Relaxed structures: amorphous SiO2/HfO2 with an oxide layer of 75% W and 25% Te

Each slab has the added oxide between SiO2 below and HfO2 above. Learned potentials melted, quenched and relaxed it. DFT then relaxed only its middle, for up to 12 steps.

A slab (Hf24O118Si24Te2W6), relaxed in r2SCAN:
174
Lattice="10.5 0 0 0 10.5 0 0 0 31" pbc="T T F"
O 4.412 6.795 5.432
O 7.144 5.593 5.533
O 6.762 8.245 5.572
O 9.366 8.758 5.58
O 7.743 0.365 5.766
O 1.712 7.989 5.762
Si 6.051 6.814 5.947
O 9.973 4.476 6.015
O 1.966 5.513 5.968
Si 2.872 6.86 6.153
Si 7.913 9.271 6.161
O 7.751 3.126 6.311
Si 8.308 4.665 6.337
O 5.55 1.588 6.442
Si 0.274 8.526 6.4
Si 7.18 1.645 6.641
Si 0.908 4.649 6.874
O 0.64 10.018 6.891
O 3.124 0.401 6.993
O 1.903 3.441 7.397
Si 4.538 0.977 7.56
O 5.881 6.712 7.559
O 10.245 7.582 7.6
O 8.402 5.485 7.734
O 3.268 7.054 7.731
O 7.734 9.245 7.809
Si 1.796 0.036 7.862
O 4.245 4.676 7.935
O 7.498 1.3 8.219
O 0.429 5.288 8.306
Si 4.544 6.226 8.317
Si 3.195 3.532 8.409
Si 9.655 6.299 8.385
O 5.365 10.351 8.41
O 4.045 2.17 8.518
O 1.057 1.199 8.757
Si 6.973 10.341 8.768
O 2.264 9.379 8.908
O 2.391 3.308 9.87
O 4.502 6.319 9.925
O 9.217 6.695 9.868
Si 1.675 1.844 10.168
O 7.264 10.489 10.302
Si 2.918 9.61 10.406
O 6.827 7.713 10.561
O 2.73 0.699 10.694
O 4.501 9.221 10.658
Si 8.38 7.434 11
O 0.486 1.947 11.297
O 8.989 8.912 11.334
Si 4.633 5.895 11.477
Si 5.681 8.491 11.487
O 2.096 8.691 11.457
O 5.574 4.545 11.708
Si 7.941 10.102 11.703
O 3.399 5.196 12.298
O 5.021 7.248 12.296
O 8.768 0.806 12.362
O 8.531 6.631 12.411
O 6.589 9.488 12.442
Si 10.358 1.179 12.588
O 3.701 2.47 12.734
Si 4.394 3.932 12.721
Si 1.443 8.933 12.923
O 0.675 10.341 12.888
O 0.813 4.725 12.982
O 0.314 7.788 13.182
Si 9.35 7.307 13.642
O 10.419 2.017 13.979
O 2.546 8.905 14.084
O 8.454 8.553 14.206
O 4.911 3.812 14.271
O 5.112 0.677 14.403
W 0.858 5.275 14.575
W 4.125 2.049 14.658
O 2.279 6.295 14.723
O 9.726 6.186 14.79
O 2.342 1.544 14.973
O 5.643 7.914 15
Si 0.847 2.107 15.307
Hf 3.661 7.959 15.43
O 1.016 3.729 15.578
Te 7.124 8.902 15.551
O 4.534 2.466 16.369
O 7.876 7.486 16.531
O 0.244 1.411 16.628
O 8.056 1.074 16.819
O 3.857 9.445 16.805
O 3.475 6.719 16.883
O 10.131 9.32 17.017
W 9.416 0.488 17.673
O 8.695 4.529 17.767
O 5.775 4.782 17.951
O 0.999 5.143 17.969
Te 9.134 7.868 18.045
Hf 4.899 2.75 18.34
O 3.261 1.088 18.397
O 8.122 9.419 18.39
O 5.692 0.639 18.493
Hf 4.451 6.243 18.482
W 4.107 10.04 18.536
O 3.343 4.086 18.747
O 5.242 8.074 18.65
W 7.496 4.713 18.948
O 7.585 6.711 19.035
O 6.852 2.929 19.129
O 9.499 1.225 19.291
W 1.659 4.621 19.463
O 2.748 9.226 19.589
O 2.861 6.374 19.811
O 0.689 3.203 19.956
O 10.294 8.85 19.994
O 4.719 2.286 20.319
O 0.499 5.984 20.404
O 5.467 6.047 20.366
O 5.045 9.78 20.357
Hf 1.482 7.813 20.525
Hf 6.416 7.995 20.492
Hf 6.431 1.066 20.596
O 8.408 4.665 20.561
O 7.503 9.818 20.977
Hf 9.744 2.388 21.428
O 2.709 4.349 21.425
O 7.869 2.058 21.457
O 8.145 7.444 21.541
Hf 9.289 9.323 21.713
Hf 4.082 5.913 21.815
Hf 9.489 5.92 21.8
O 2.708 0.853 21.901
Hf 3.69 2.633 21.942
Hf 3.774 9.725 21.935
O 2.775 7.893 22
O 10.297 0.609 22.148
O 5.334 7.803 22.227
O 5.328 0.786 22.337
O 10.339 4.14 22.335
O 0.12 7.723 22.269
O 5.079 4.236 22.378
O 4.105 2.479 23.948
O 9.359 2.478 23.924
O 4.104 5.978 23.947
O 9.358 5.976 23.924
O 4.104 9.478 23.948
O 9.358 9.477 23.924
O 1.387 2.471 24.133
O 6.632 2.48 24.131
O 1.386 5.973 24.13
O 6.631 5.978 24.132
O 1.387 9.473 24.133
O 6.63 9.479 24.134
Hf 0.273 0.722 24.412
Hf 5.517 0.729 24.429
Hf 0.273 4.222 24.409
Hf 5.517 4.228 24.43
Hf 0.272 7.723 24.409
Hf 5.517 7.727 24.429
Hf 2.853 2.472 25.531
Hf 8.109 2.477 25.511
Hf 2.852 5.972 25.529
Hf 8.109 5.976 25.511
Hf 2.853 9.472 25.531
Hf 8.108 9.477 25.511
O 4.148 0.726 25.903
O 6.961 0.73 25.946
O 9.4 0.727 25.879
O 1.705 4.222 25.947
O 4.148 4.226 25.905
O 6.963 4.229 25.947
O 9.403 4.224 25.88
O 1.704 7.722 25.947
O 4.148 7.724 25.904
O 6.963 7.727 25.946
O 9.402 7.727 25.878
O 1.704 0.722 25.952

A slab (Hf24O118Si24Te2W6), relaxed in r2SCAN:
174
Lattice="10.5 0 0 0 10.5 0 0 0 30" pbc="T T F"
O 4.008 6.889 5.029
O 0.987 2.714 5.167
O 1.86 5.415 5.155
O 1.375 8.033 5.212
O 0.278 0.039 5.359
O 5.607 4.732 5.399
O 6.736 7.254 5.413
Si 2.464 6.873 5.625
O 9.162 8.438 5.566
O 5.872 1.86 5.75
Si 5.41 6.345 5.723
Si 0.933 4.253 5.788
O 9.908 4.815 5.894
Si 0.179 8.973 5.865
Si 1.073 1.298 6.018
O 6.916 9.828 6.012
O 2.594 0.757 6.239
Si 6.163 3.413 6.216
O 7.766 3.491 6.235
Si 7.649 8.38 6.204
Si 6.219 0.589 6.747
Si 8.824 4.387 7.034
O 2.664 7.051 7.245
O 1.383 4.031 7.317
O 5.21 6.527 7.321
O 4.829 0.07 7.443
O 0.527 1.597 7.548
O 0.377 8.959 7.464
Si 3.307 0.58 7.694
O 5.564 3.476 7.717
O 8.032 5.595 7.714
O 7.77 8.082 7.815
O 7.292 1.156 7.859
Si 3.836 6.4 8.172
O 3.392 2.081 8.317
Si 0.557 3.048 8.296
O 9.531 3.603 8.274
O 3.46 4.846 8.295
Si 4.21 3.451 8.58
O 2.446 10.055 8.657
Si 7.764 6.781 8.766
Si 1.119 9.211 8.857
Si 7.442 0.829 9.486
O 4.009 7.091 9.589
O 1.137 7.762 9.601
O 6.466 6.65 9.683
O 9.095 6.797 9.665
O 1.102 3.256 9.779
O 8.382 10.047 9.837
O 0.388 10.258 9.848
O 6.035 0.411 10.204
O 4.46 3.436 10.188
O 8.113 2.066 10.39
Si 10.421 7.132 10.475
Si 5.227 6.977 10.761
Si 9.67 9.911 10.816
Si 0.865 4.14 11.127
O 0.415 5.706 11.083
O 4.972 8.62 11.223
O 9.953 8.425 11.411
Si 3.95 4.161 11.549
Si 5.73 10.005 11.531
O 4.51 5.668 11.573
Si 9.032 2.108 11.731
O 10.137 3.288 11.831
O 2.325 4.123 11.808
O 9.665 0.609 11.944
O 6.522 6.905 12.042
O 7.124 9.551 12.324
O 5.01 0.5 12.601
O 4.487 3.154 12.738
O 8.14 2.305 13.148
W 7.244 7.935 13.302
O 2.694 1.222 13.386
Si 4.289 1.703 13.393
O 8.897 7.599 13.559
Te 1.538 0.261 14.51
O 2.242 8.965 14.514
O 6.791 6.264 14.575
O 10.481 2.236 14.755
W 8.777 2.036 14.873
O 6.614 8.664 14.912
O 4.765 1.815 14.962
O 8.5 0.407 15.524
O 2.556 6.406 15.543
O 2.858 3.463 15.84
O 2.415 0.803 16.095
O 8.285 3.19 16.14
O 0.307 4.964 16.137
W 7.188 7.139 16.088
W 2.091 8.096 16.241
O 8.656 8.184 16.443
O 0.728 9.403 16.676
W 4.2 2.126 16.768
Te 2.111 4.904 16.753
O 8.071 5.724 16.828
O 3.464 8.755 16.974
O 5.888 7.331 17.304
O 5.235 0.809 17.431
Hf 9.002 9.896 17.386
O 5.071 3.486 17.532
Hf 9.379 4.408 17.454
O 10.169 0.961 17.741
O 1.349 7.117 17.703
O 0.767 3.527 18.045
Hf 1.508 0.475 18.064
O 3.006 1.881 18.163
O 7.471 9.91 18.713
O 9.121 3.028 19.112
O 9.797 5.739 19.149
O 9.747 8.972 19.078
O 6.98 5.546 19.186
O 4.385 5.714 19.171
O 4.737 9.009 19.245
Hf 5.714 7.244 19.333
Hf 5.735 0.31 19.447
O 6.481 2.192 19.448
O 1.858 9.511 19.405
Hf 0.493 7.494 19.487
Hf 5.73 4.032 19.586
W 0.49 3.265 19.828
O 1.172 1.68 20
O 1.755 4.479 20.295
O 7.287 7.589 20.575
Hf 8.379 5.75 20.699
O 2.039 7.31 20.715
Hf 3.326 9.105 20.723
Hf 8.486 9.357 20.704
Hf 8.105 2.132 20.82
Hf 3.26 5.665 20.842
O 4.371 0.297 21.03
O 7.055 0.312 21.026
O 7.263 4.002 21.068
O 9.55 0.543 21.166
O 9.845 3.856 21.247
O 4.532 4.079 21.179
O 4.542 7.38 21.196
O 9.746 7.445 21.198
O 3.298 2.19 22.874
O 8.548 2.193 22.862
O 3.297 5.689 22.874
O 8.552 5.695 22.859
O 3.294 9.197 22.874
O 8.548 9.204 22.86
O 0.579 2.195 23.065
O 5.826 2.192 23.068
O 0.58 5.692 23.061
O 5.826 5.695 23.06
O 0.577 9.196 23.067
O 5.823 9.194 23.061
Hf 9.963 0.446 23.347
Hf 9.965 3.942 23.345
Hf 9.967 7.444 23.343
Hf 4.709 0.443 23.357
Hf 4.712 3.942 23.354
Hf 4.711 7.444 23.354
Hf 7.302 5.695 24.444
Hf 7.301 9.195 24.446
Hf 2.049 2.191 24.46
Hf 7.303 2.192 24.45
Hf 2.048 5.689 24.458
Hf 2.047 9.193 24.46
O 3.345 0.442 24.835
O 8.597 0.446 24.823
O 3.346 3.939 24.83
O 8.596 3.945 24.815
O 3.346 7.442 24.83
O 8.599 7.447 24.812
O 0.902 0.444 24.881
O 6.155 0.441 24.879
O 0.901 3.943 24.881
O 6.156 3.947 24.875
O 0.904 7.441 24.875
O 6.157 7.445 24.874

A slab (Hf24O118Si24Te2W6), relaxed in r2SCAN:
174
Lattice="10.5 0 0 0 10.5 0 0 0 31" pbc="T T F"
O 7.545 0.778 5.415
O 10.329 0.141 5.531
O 1.851 8.677 5.643
O 4.796 1.503 5.759
O 2.276 0.732 5.909
O 6.737 3.185 5.927
O 2.401 5.958 5.861
Si 8.825 0.057 6.143
O 4.416 7.71 6.144
O 8.548 8.969 6.138
Si 6.364 1.635 6.172
Si 1.202 10.078 6.236
O 6.147 5.694 6.339
Si 2.773 7.508 6.296
O 2.776 3.269 6.419
Si 3.366 1.736 6.526
Si 2.027 4.667 6.829
O 0.393 4.509 6.875
Si 6.69 4.343 7.039
O 9.346 6.672 7.08
Si 5.548 6.995 7.1
Si 8.456 7.984 7.404
O 8.212 4.478 7.582
O 6.854 7.806 7.612
O 8.913 0.657 7.676
Si 9.656 5.201 7.69
O 6.475 1.238 7.754
O 0.888 9.844 7.827
O 2.497 7.604 7.896
O 3.584 1.217 8.041
O 5.593 3.934 8.182
O 2.55 5.073 8.317
O 4.798 6.534 8.461
Si 7.773 1.135 8.738
O 9.142 8.653 8.709
Si 3.217 6.475 8.807
Si 0.05 9.358 9.129
O 10.115 5.268 9.238
O 8.237 2.556 9.406
Si 3.764 0.948 9.613
Si 5.243 3.52 9.738
O 0.811 8.143 9.875
O 5.088 1.88 9.988
O 7.463 0.252 10.091
O 3.704 9.865 10.089
O 10.374 0.048 10.202
O 2.51 1.734 10.268
O 3.309 7.072 10.311
O 3.836 4.047 10.394
O 6.494 4.211 10.511
Si 7.847 3.364 10.785
O 1.181 3.928 10.814
Si 10.439 4.937 10.772
Si 2.578 3.18 11.006
Si 3.5 8.511 11.076
O 9.084 4.243 11.338
Si 0.772 7.802 11.463
O 0.368 6.252 11.616
Si 7.477 0.69 11.692
Si 10.298 10.358 11.824
O 7.352 2.286 11.863
O 2.168 8.43 12.008
O 4.702 8.563 12.166
O 10.2 8.775 12.173
O 8.918 0.433 12.371
O 1.052 0.647 12.457
O 2.728 2.774 12.568
O 6.326 10.497 12.554
O 3.713 0.369 12.882
Si 2.409 1.275 13.114
Si 4.965 9.859 13.118
O 2.04 1.371 14.685
O 5.074 9.568 14.738
Te 0.188 1.514 15.26
O 2.81 5.715 15.373
O 2.713 9.091 15.748
O 8.099 9.92 15.659
O 10.047 7.95 15.976
O 0.49 3.115 16.133
O 8.047 2.947 16.189
W 4.325 9.955 16.437
O 4.418 1.205 16.502
W 8.63 8.655 16.692
O 0.552 0.607 16.823
W 3.415 5.71 16.954
O 5.071 6.529 17.031
O 4.419 3.962 17.063
O 7.417 7.348 17.101
Te 1.561 8.784 17.275
O 5.499 9.483 17.637
O 2.603 7.269 17.723
W 7.977 3.099 17.897
O 2.597 2.193 17.97
O 6.883 4.803 17.97
O 2.926 9.932 18.008
Hf 0.546 2.581 18.116
O 2.278 4.803 18.103
O 6.261 2.241 18.199
W 4.341 2.533 18.161
O 9.547 4.208 18.195
O 9.184 1.706 18.305
O 9.186 9.342 18.25
W 6.427 6.467 18.537
O 4.912 6.227 19.547
O 4.375 1 19.553
O 6.784 8.141 19.575
O 0.885 1.006 19.692
O 4.116 3.567 19.707
O 0.991 8.927 19.735
O 7.906 6.101 19.753
O 0.831 3.553 19.932
O 8.015 3.339 20.019
O 0.716 6.069 19.979
Hf 9.703 10.323 20.014
O 7.764 0.394 20.094
O 4.219 8.937 20.15
Hf 5.934 10.064 20.066
Hf 2.413 4.962 20.157
Hf 2.611 10.193 20.225
Hf 9.495 4.886 20.289
O 2.742 6.516 21.375
Hf 7.727 7.443 21.433
Hf 0.781 7.605 21.357
Hf 7.68 2.094 21.49
Hf 0.843 2.266 21.512
Hf 4.417 2.408 21.469
Hf 4.553 7.438 21.476
O 5.883 1.025 21.565
O 2.644 1.212 21.586
O 9.629 1.196 21.583
O 9.551 8.963 21.567
O 9.496 6.434 21.705
O 6.054 3.5 21.932
O 9.721 3.73 21.937
O 2.571 3.769 21.853
O 6.15 6.391 21.888
O 2.344 9.036 21.91
O 6.162 8.973 21.861
O 0.819 2.567 23.547
O 4.32 2.566 23.545
O 7.823 2.568 23.543
O 0.812 7.818 23.54
O 4.321 7.816 23.54
O 7.831 7.818 23.54
O 0.818 5.092 23.736
O 4.319 5.091 23.737
O 7.82 5.094 23.732
O 0.82 10.345 23.734
O 4.321 10.341 23.736
O 7.822 10.345 23.731
Hf 2.567 3.977 24.03
Hf 6.07 3.978 24.027
Hf 9.568 3.975 24.028
Hf 2.568 9.231 24.023
Hf 6.073 9.229 24.022
Hf 9.571 9.226 24.025
Hf 0.819 1.311 25.13
Hf 4.321 1.313 25.127
Hf 7.822 1.311 25.125
Hf 0.817 6.565 25.124
Hf 4.32 6.564 25.123
Hf 7.822 6.564 25.123
O 6.071 0.164 25.55
O 2.57 2.606 25.503
O 6.072 2.606 25.498
O 9.566 2.604 25.501
O 2.566 7.857 25.491
O 6.073 7.856 25.492
O 9.571 7.855 25.503
O 2.57 0.165 25.551
O 9.57 0.161 25.552
O 2.568 5.417 25.552
O 6.07 5.416 25.55
O 9.567 5.412 25.552

A slab (Hf24O118Si24Te2W6), relaxed in r2SCAN:
174
Lattice="10.5 0 0 0 10.5 0 0 0 31" pbc="T T F"
O 3.939 5.173 5.48
O 6.318 6.711 5.457
O 8.316 8.392 5.635
O 1.421 1.264 5.71
O 9.181 1.003 5.777
O 1.202 4.577 5.775
O 3.978 0.631 5.911
O 5.67 9.144 5.943
O 0.269 9.429 5.911
O 8.992 4.563 5.973
O 10.44 6.802 5.983
O 6.534 1.057 6.136
Si 5.37 5.598 6.148
Si 6.825 8.054 6.218
Si 0.126 0.5 6.294
O 6.305 4.277 6.305
Si 9.786 8.22 6.341
Si 2.709 4.539 6.367
Si 10.389 5.257 6.456
Si 5.329 0.082 6.586
Si 2.78 1.459 6.58
O 3.137 3.019 6.665
Si 7.97 1.132 6.858
Si 7.769 4.099 6.963
O 8.038 2.604 7.493
O 4.993 6.322 7.549
O 2.613 5.385 7.752
O 7.034 8.044 7.847
O 0.086 0.824 7.906
O 9.595 8.329 7.957
O 8.042 10.459 7.97
O 2.591 0.856 8.081
O 10.423 5.112 8.09
O 5.168 0.045 8.209
O 7.86 4.992 8.313
Si 8.206 8.943 8.536
Si 3.793 6.082 8.592
Si 1.27 0.757 9.008
Si 9.235 4.966 9.182
O 3.291 7.446 9.303
O 4.395 5.068 9.689
Si 5.109 0.289 9.799
O 1.159 9.857 9.81
O 1.306 1.923 10.127
O 9.4 3.614 10.075
O 8.154 8.884 10.126
O 6.615 0.606 10.32
O 4.306 1.639 10.293
O 9.124 6.167 10.264
O 4.52 9.439 10.536
Si 3.67 8.059 10.765
Si 5.089 5.387 11.112
O 6.68 5.602 11.09
Si 1.099 9.491 11.395
O 4.456 6.851 11.549
Si 8.168 5.992 11.582
O 2.336 8.45 11.634
Si 9.264 3.309 11.669
Si 8.54 8.864 11.701
Si 7.041 0.98 11.842
Si 1.443 1.903 11.758
Si 4.429 2.404 11.754
O 10.152 8.946 11.822
O 8.16 2.147 11.9
O 4.843 3.978 11.893
O 1.328 0.356 12.242
O 2.894 2.387 12.309
O 0.198 2.815 12.278
O 8.113 7.425 12.329
O 8.761 4.693 12.389
O 7.734 10.104 12.418
O 5.63 1.539 12.514
O 10.384 6.402 14.337
O 3.746 7.071 14.282
Te 3.553 8.932 14.749
O 7.312 1.414 15.128
O 5.811 9.242 15.148
O 1.756 8.996 15.272
O 6.049 5.981 15.474
Te 8.24 3.066 15.733
O 3.614 4.595 15.723
O 8.494 9.404 15.698
O 0.677 4.219 15.894
W 4.377 6.201 15.9
W 10.464 5.909 15.959
W 7.004 10.281 15.957
O 4.896 0.96 16.386
O 8.792 5.301 16.505
O 3.809 8.094 16.491
O 6.855 3.574 16.835
O 1.78 6.286 16.777
O 2.02 1.963 16.898
O 9.271 2.091 16.936
O 10.225 7.552 16.976
Hf 2.227 4.128 17.263
Hf 1.599 8.442 17.271
W 3.667 1.252 17.593
Hf 6.931 5.575 17.614
O 0.184 10.001 17.636
O 4.773 6.135 17.727
O 2.878 10.093 17.722
O 7.201 10.211 17.748
O 7.55 7.399 17.761
Hf 8.865 8.806 17.917
O 3.87 3.103 18.117
Hf 0.252 1.455 18.169
O 0.748 3.494 18.607
O 2.402 5.113 19.09
O 2.232 8.085 19.218
O 4.36 0.926 19.278
O 7.36 5.018 19.384
O 1.735 1.027 19.611
O 4.839 8.41 19.702
O 9.682 8.421 19.656
O 9.588 1.407 19.861
Hf 3.765 6.511 19.863
Hf 3.061 9.853 20.002
Hf 4.742 3.019 20.123
O 4.908 4.979 20.094
O 9.744 4.993 20.067
O 6.525 2.234 20.258
W 0.923 4.566 20.252
O 1.38 6.223 21.039
Hf 7.901 1.352 21.22
Hf 7.998 5.195 21.203
Hf 0.242 7.978 21.218
O 6.793 9.899 21.246
Hf 0.548 1.015 21.331
O 1.026 3.154 21.309
O 6.708 7.048 21.308
O 1.46 9.696 21.307
W 5.667 8.503 21.393
O 3.814 2.972 21.724
O 4.059 7.083 21.7
O 4.143 9.872 21.679
O 8.551 3.217 21.758
O 9.233 6.707 21.776
O 9.405 10.37 21.785
O 0.1 1.413 23.366
O 5.35 1.413 23.368
O 0.1 4.922 23.364
O 5.35 4.918 23.368
O 0.102 8.42 23.365
O 5.351 8.419 23.368
O 2.823 1.423 23.562
O 8.072 1.424 23.561
O 2.823 4.922 23.562
O 8.071 4.923 23.56
O 2.823 8.422 23.561
O 8.074 8.421 23.561
Hf 9.188 6.672 23.849
Hf 9.188 10.172 23.849
Hf 3.937 3.173 23.854
Hf 9.186 3.174 23.851
Hf 3.938 6.673 23.851
Hf 3.938 10.172 23.851
Hf 1.352 1.419 24.95
Hf 6.603 1.42 24.952
Hf 1.351 4.921 24.95
Hf 6.603 4.921 24.952
Hf 1.352 8.421 24.95
Hf 6.604 8.421 24.951
O 0.06 3.174 25.32
O 5.309 3.171 25.326
O 0.059 6.674 25.322
O 5.309 6.675 25.324
O 0.059 10.172 25.322
O 5.31 10.173 25.324
O 2.5 3.171 25.378
O 7.751 3.173 25.378
O 2.5 6.671 25.376
O 7.751 6.67 25.376
O 2.5 10.171 25.375
O 7.751 10.171 25.374

A slab (Hf24O118Si24Te2W6), relaxed in r2SCAN:
174
Lattice="10.5 0 0 0 10.5 0 0 0 31" pbc="T T F"
O 1.486 5.811 5.333
O 1.448 0.438 5.627
O 2.027 2.975 5.589
O 0.643 8.482 5.689
O 9.312 0.175 6.008
O 3.98 1.221 6.004
Si 1.259 4.335 6.046
O 10.128 4.132 6.086
O 6.756 0.891 6.17
Si 1.515 7.2 6.242
Si 0.287 9.986 6.249
Si 2.407 1.551 6.323
O 5.111 9.277 6.25
O 3.102 7.544 6.456
Si 5.26 0.381 6.575
Si 8.188 0.898 6.982
Si 4.492 8.036 7.134
O 8.543 2.497 7.308
Si 9.067 4.085 7.341
O 7.865 5.227 7.263
O 5.612 6.841 7.329
O 1.867 4.511 7.549
O 0.76 6.857 7.648
O 0.387 9.993 7.872
O 2.063 1.444 7.953
Si 6.961 6.324 8.128
O 5.217 0.581 8.175
O 8.077 10.421 8.327
Si 0.943 5.465 8.469
O 10.018 4.666 8.592
O 7.754 7.709 8.561
O 4.125 8.691 8.591
Si 0.948 0.635 8.873
O 10.32 1.811 9.127
Si 7.782 9.177 9.308
Si 4.861 9.972 9.284
O 6.719 5.439 9.489
O 1.533 5.609 9.937
O 6.289 9.432 9.884
Te 4.173 4.019 10.264
O 1.031 10.374 10.287
O 8.434 3.397 10.449
O 8.979 9.261 10.4
Si 9.825 2.484 10.538
O 3.979 10.447 10.541
Si 7.248 4.498 10.741
O 3.47 2.373 10.777
O 0.644 3.331 10.996
O 5.864 3.664 11.062
Si 10.129 10.151 11.156
O 9.565 1.161 11.475
O 3.331 4.936 11.606
Si 3.823 1.054 11.716
W 1.239 4.968 11.8
O 7.512 5.486 11.99
O 9.918 4.995 12.201
O 1.152 6.773 12.261
O 0.094 9.298 12.417
O 5.222 1.237 12.515
O 2.562 0.897 12.723
Si 8.735 5.723 13.025
O 4.197 7.896 12.963
Si 0.268 7.867 13.13
O 1.702 4.209 13.336
O 9.253 7.237 13.271
Si 5.546 2.026 13.921
O 4.675 3.385 13.891
Si 2.141 0.762 14.312
O 7.102 2.336 14.276
O 5.943 6.312 14.321
O 8.6 4.912 14.438
O 1.146 8.136 14.436
W 4.598 7.353 14.534
O 0.58 0.651 14.735
O 3.106 6.069 14.761
Hf 3.149 4.005 14.9
O 3.052 10.07 14.9
O 5.09 1.098 15.148
O 2.497 2.086 15.207
O 0.374 5.942 15.177
O 5.388 8.956 15.234
Si 4.474 10.207 15.681
Si 7.519 2.336 15.872
W 9.819 4.689 15.858
O 9.143 2.764 15.968
W 1.738 7.276 16.053
O 0.913 3.713 16.2
O 3.372 7.914 16.288
O 7.437 0.837 16.438
Hf 0.485 1.559 16.517
O 6.679 3.37 16.746
O 3.865 4.249 16.738
O 0.731 8.375 16.981
O 7.745 8.791 17.119
O 9.149 5.535 17.232
O 6.153 6.376 17.223
O 4.31 10.403 17.295
O 1.727 5.975 17.37
O 9.725 0.218 17.469
O 1.741 0.316 17.498
Si 8.108 10.315 17.489
Hf 5.692 4.661 17.927
Hf 2.393 4.304 18.211
Hf 7.791 7.063 18.167
O 3.401 2.408 18.43
O 0.665 2.932 18.517
W 3.322 0.689 18.689
Hf 0.638 9.376 18.798
O 7.681 0.12 19.04
O 9.485 8.157 18.971
O 4.054 5.041 19.189
O 7.274 5.141 19.172
O 2.082 8.23 19.436
O 4.561 0.447 19.924
O 1.873 0.478 19.908
O 7.128 7.789 19.932
O 5.712 3.213 20.199
O 1.952 4.208 20.229
Hf 8.413 9.336 20.329
W 0.313 3.102 20.366
O 9.936 1.542 20.5
O 9.498 4.251 20.621
O 10.357 9.579 20.832
O 4.678 8.237 20.927
Hf 7.402 4.543 21.084
Hf 3.925 4.516 21.195
Hf 2.849 7.934 21.206
Te 5.66 1.71 21.427
O 5.607 5.583 21.485
Hf 0.88 0.5 21.839
Hf 6.3 7.548 21.817
O 1.223 2.486 21.902
O 3.961 2.553 21.879
O 7.369 2.664 22.009
O 2.901 6.067 21.975
O 7.938 6.198 22.042
O 7.481 9.34 22.047
O 2.378 9.642 22.112
O 4.331 0.787 23.685
O 9.578 0.797 23.673
O 4.335 4.29 23.683
O 9.579 4.294 23.677
O 4.335 7.782 23.688
O 9.582 7.791 23.677
O 1.804 0.782 23.869
O 7.05 0.797 23.877
O 1.804 4.282 23.871
O 7.052 4.299 23.882
O 1.808 7.781 23.876
O 7.053 7.794 23.88
Hf 2.921 2.534 24.162
Hf 8.166 2.546 24.162
Hf 2.922 6.03 24.166
Hf 8.168 6.046 24.166
Hf 2.921 9.533 24.167
Hf 8.165 9.546 24.16
Hf 0.331 0.785 25.257
Hf 5.582 0.792 25.27
Hf 0.332 4.282 25.26
Hf 5.582 4.292 25.273
Hf 0.333 7.783 25.261
Hf 5.584 7.79 25.275
O 4.288 2.542 25.639
O 9.538 2.542 25.633
O 4.285 6.034 25.648
O 9.536 6.04 25.639
O 4.285 9.539 25.646
O 9.535 9.546 25.631
O 1.48 2.531 25.684
O 6.731 2.543 25.692
O 1.477 6.029 25.685
O 6.73 6.046 25.698
O 1.476 9.532 25.684
O 6.728 9.543 25.69
